Relaxed structures: C2/m TaSb2(001) on Cmce BaB2Se6(001)

7 cells of TaSb2(001) on 3 of BaB2Se6(001), with [130] along [010]; the film is strained by +2.3% and −3.3% in the plane and +0.4% along its normal. The learned potential PET-MAD placed the film on the substrate, for up to three pairs of terminations. DFT then relaxed up to 6 Å on each side of the interface, with the rest of the substrate held and the rest of the film rigid, and the same atoms of each slab alone.

The interface (24 B, 12 Ba, 56 Sb, 72 Se and 28 Ta atoms), relaxed in r2SCAN+rVV10:
192
Lattice="-4.3375 6.3585 0 -11.813 -12.7171 0 0 0 46.08" pbc="T T F"
Se -12.015 -2.417 6.512
Se -5.186 -2.417 6.512
Se -2.694 3.942 6.512
Se -11.388 -9.545 6.872
Se -12.435 -5.601 6.877
Se -5.606 -5.601 6.877
Se -8.896 -3.186 6.872
Se -3.114 0.757 6.877
Se -6.405 3.172 6.872
B -12.971 -8.767 7.879
B -12.583 -3.843 7.88
B -5.754 -3.843 7.88
B -10.48 -2.409 7.879
B -3.65 -2.409 7.879
B -3.262 2.515 7.88
Ba -9.344 -6.337 8.246
Ba -6.852 0.021 8.246
Ba -0.023 0.021 8.246
Se -10.014 -9.804 8.8
Se -12.703 -6.977 8.804
Se -7.522 -3.446 8.8
Se -10.211 -0.619 8.804
Se -3.382 -0.619 8.804
Se -5.031 2.913 8.8
Se -11.171 -3.651 9.408
Se -4.342 -3.651 9.408
Se -1.85 2.708 9.408
Se -8.882 -7.002 11.638
Se -6.39 -0.644 11.638
Se -3.898 5.715 11.638
Se -10.665 -10.211 12.103
Se -12.073 -6.513 12.103
Se -8.173 -3.853 12.103
Se -9.581 -0.155 12.103
Se -2.752 -0.155 12.103
Se -5.681 2.506 12.103
B -10.38 -7.081 13.077
B -15.091 -5.636 13.077
B -8.262 -5.636 13.077
Ba -11.49 -3.179 13.077
Ba -4.661 -3.179 13.077
B -7.888 -0.723 13.077
B -1.059 -0.723 13.077
B -5.77 0.722 13.077
Ba -2.169 3.179 13.077
Se -10.469 -8.864 14.051
Se -13.399 -6.204 14.051
Se -6.569 -6.204 14.051
Se -7.978 -2.506 14.051
Se -4.077 0.155 14.051
Se -5.486 3.853 14.051
Se -9.76 -5.715 14.515
Se -7.269 0.644 14.515
Se -0.439 0.644 14.515
Se -11.929 -2.535 16.788
Se -5.1 -2.535 16.788
Se -2.608 3.823 16.788
Se -11.23 -9.383 17.252
Se -12.638 -5.685 17.252
Se -5.809 -5.685 17.252
Se -8.738 -3.025 17.252
Se -3.317 0.673 17.252
Se -6.246 3.334 17.252
B -12.923 -8.815 18.226
Ba -9.321 -6.359 18.226
B -12.549 -3.902 18.226
B -5.72 -3.902 18.226
B -10.431 -2.457 18.226
B -3.601 -2.457 18.226
Ba -6.829 0 18.226
Ba 0 0 18.226
B -3.228 2.457 18.226
Se -9.904 -9.692 19.2
Se -12.834 -7.032 19.2
Se -7.413 -3.334 19.2
Se -10.342 -0.674 19.2
Se -3.512 -0.674 19.2
Se -4.921 3.025 19.2
Se -11.051 -3.823 19.665
Se -4.221 -3.823 19.665
Se -1.73 2.535 19.665
Se -10.235 -10.075 22.307
Se -8.605 -6.005 22.33
Se -9.434 -0.283 22.375
Se -3.965 5.8 22.351
Se -11.771 -6.209 22.542
Se -6.077 -0.209 22.536
Se -2.78 -0.406 22.604
Ba -13.334 -9.073 22.847
Se -6.256 -3.681 22.817
Ba -11.629 -2.747 22.948
Ba -7.294 2.703 23.115
B -6.761 -5.593 23.249
B -14.966 -5.289 23.404
B -7.796 -0.718 23.62
B -10.139 -6.35 23.736
B -1.113 -0.433 23.765
B -4.374 -0.01 23.838
Se -7.712 -2.622 24.385
Se -4.128 1.947 24.401
Se -13.437 -6.197 24.644
Se -12.251 -11.366 24.669
Se -9.722 -7.967 24.929
Se -7.038 -6.014 25.241
Se -10.463 -4.781 25.19
Se -4.579 -1.475 25.232
Se -5.488 4.463 25.257
Se -7.915 0.269 25.416
Ta -12.517 -5.219 26.837
Ta -3.844 3.052 26.846
Ta -9.113 -6.139 26.91
Ta -6.543 -1.442 26.915
Ta -2.891 -2.272 27.027
Ta -9.886 -0.548 27.005
Ta -11.943 -10.659 27.141
Sb -14.936 -6.812 27.426
Sb -11.441 -7.771 27.484
Sb -5.133 -3.998 27.53
Sb -12.11 -2.33 27.492
Sb -2.458 0.557 27.466
Sb -8.657 -3.178 27.558
Sb -5.937 1.421 27.596
Sb -9.929 -10.361 29.058
Sb -13.631 -9.376 29.056
Sb -7.246 -5.805 29.104
Sb -10.762 -4.944 29.118
Sb -4.556 -1.196 29.125
Sb -5.283 4.251 29.122
Sb -8.045 -0.322 29.187
Ta -12.277 -11.947 29.605
Ta -9.481 -7.494 29.62
Ta -13.035 -6.538 29.638
Ta -6.754 -2.893 29.678
Ta -10.274 -2.017 29.676
Ta -4.019 1.679 29.681
Ta -7.537 2.578 29.665
Sb -11.502 -7.855 31.654
Sb -15.049 -6.947 31.654
Sb -5.2 -4.222 31.654
Sb -8.747 -3.314 31.654
Sb -12.293 -2.405 31.654
Sb -2.445 0.32 31.654
Sb -5.991 1.228 31.654
Sb -11.899 -10.553 32.159
Sb -9.144 -6.011 32.159
Sb -12.691 -5.103 32.159
Sb -2.842 -2.378 32.159
Sb -6.388 -1.47 32.159
Sb -9.935 -0.561 32.159
Sb -3.633 3.072 32.159
Ta -7.589 -7.329 34.147
Ta -11.136 -6.42 34.147
Ta -14.682 -5.512 34.147
Ta -4.834 -2.787 34.147
Ta -8.38 -1.878 34.147
Ta -2.078 1.755 34.147
Ta -5.625 2.663 34.147
Sb -9.841 -9.01 34.71
Sb -13.388 -8.101 34.71
Sb -7.086 -4.468 34.71
Sb -10.632 -3.56 34.71
Sb -0.784 -0.835 34.71
Sb -4.33 0.074 34.71
Sb -7.877 0.982 34.71
Sb -11.984 -10.739 36.349
Sb -9.228 -6.197 36.349
Sb -12.775 -5.289 36.349
Sb -2.926 -2.564 36.349
Sb -6.473 -1.655 36.349
Sb -10.019 -0.747 36.349
Sb -3.717 2.886 36.349
Ta -11.464 -7.889 36.87
Ta -15.01 -6.981 36.87
Ta -5.162 -4.256 36.87
Ta -8.708 -3.347 36.87
Ta -12.255 -2.439 36.87
Ta -2.406 0.286 36.87
Ta -5.953 1.195 36.87
Sb -9.925 -9.287 38.886
Sb -13.472 -8.378 38.886
Sb -7.17 -4.745 38.886
Sb -10.716 -3.836 38.886
Sb -4.415 -0.203 38.886
Sb -7.961 0.705 38.886
Sb -5.205 5.247 38.886
Sb -7.634 -7.641 39.554
Sb -11.18 -6.733 39.554
Sb -14.727 -5.825 39.554
Sb -4.878 -3.1 39.554
Sb -8.425 -2.191 39.554
Sb -2.123 1.442 39.554
Sb -5.669 2.35 39.554

The strained slab of C2/m TaSb2(001) alone (56 Sb and 28 Ta atoms), relaxed in r2SCAN+rVV10:
84
Lattice="-4.3375 6.3585 0 -11.813 -12.7171 0 0 0 25.6" pbc="T T F"
Sb -11.421 -7.804 6.571
Sb -14.968 -6.895 6.571
Sb -5.119 -4.17 6.571
Sb -8.666 -3.262 6.571
Sb -12.212 -2.353 6.571
Sb -2.364 0.372 6.571
Sb -5.91 1.28 6.571
Ta -11.939 -10.732 6.677
Ta -9.184 -6.19 6.677
Ta -12.73 -5.282 6.677
Ta -2.881 -2.556 6.677
Ta -6.428 -1.648 6.677
Ta -9.975 -0.74 6.677
Ta -3.672 2.894 6.677
Sb -9.961 -10.329 8.583
Sb -13.507 -9.42 8.583
Sb -7.205 -5.787 8.583
Sb -10.752 -4.879 8.583
Sb -4.45 -1.245 8.583
Sb -7.996 -0.337 8.583
Sb -5.241 4.205 8.583
Ta -12.224 -12.014 9.017
Ta -9.469 -7.472 9.017
Ta -13.015 -6.564 9.017
Ta -6.713 -2.931 9.017
Ta -10.26 -2.022 9.017
Ta -3.958 1.611 9.017
Ta -7.504 2.52 9.017
Sb -11.467 -7.894 11.062
Sb -15.013 -6.986 11.062
Sb -5.165 -4.261 11.062
Sb -8.711 -3.352 11.062
Sb -12.258 -2.444 11.062
Sb -2.409 0.281 11.062
Sb -5.956 1.189 11.062
Sb -11.864 -10.592 11.567
Sb -9.109 -6.05 11.567
Sb -12.655 -5.142 11.567
Sb -2.807 -2.417 11.567
Sb -6.353 -1.508 11.567
Sb -9.9 -0.6 11.567
Sb -3.598 3.033 11.567
Ta -7.554 -7.367 13.555
Ta -11.1 -6.459 13.555
Ta -14.647 -5.551 13.555
Ta -4.798 -2.825 13.555
Ta -8.345 -1.917 13.555
Ta -2.043 1.716 13.555
Ta -5.589 2.625 13.555
Sb -9.806 -9.049 14.118
Sb -13.352 -8.14 14.118
Sb -7.05 -4.507 14.118
Sb -10.597 -3.598 14.118
Sb -4.295 0.035 14.118
Sb -7.841 0.943 14.118
Sb -5.086 5.485 14.118
Sb -11.949 -10.778 15.757
Sb -9.193 -6.236 15.757
Sb -12.74 -5.328 15.757
Sb -2.891 -2.603 15.757
Sb -6.438 -1.694 15.757
Sb -9.984 -0.786 15.757
Sb -3.682 2.848 15.757
Ta -11.429 -7.928 16.278
Ta -14.975 -7.019 16.278
Ta -5.127 -4.294 16.278
Ta -8.673 -3.386 16.278
Ta -12.22 -2.478 16.278
Ta -2.371 0.248 16.278
Ta -5.918 1.156 16.278
Sb -9.89 -9.325 18.294
Sb -13.437 -8.417 18.294
Sb -7.135 -4.784 18.294
Sb -10.681 -3.875 18.294
Sb -4.379 -0.242 18.294
Sb -7.926 0.667 18.294
Sb -5.17 5.208 18.294
Sb -7.598 -7.68 18.962
Sb -11.145 -6.772 18.962
Sb -14.691 -5.864 18.962
Sb -4.843 -3.138 18.962
Sb -8.389 -2.23 18.962
Sb -2.087 1.403 18.962
Sb -5.634 2.312 18.962
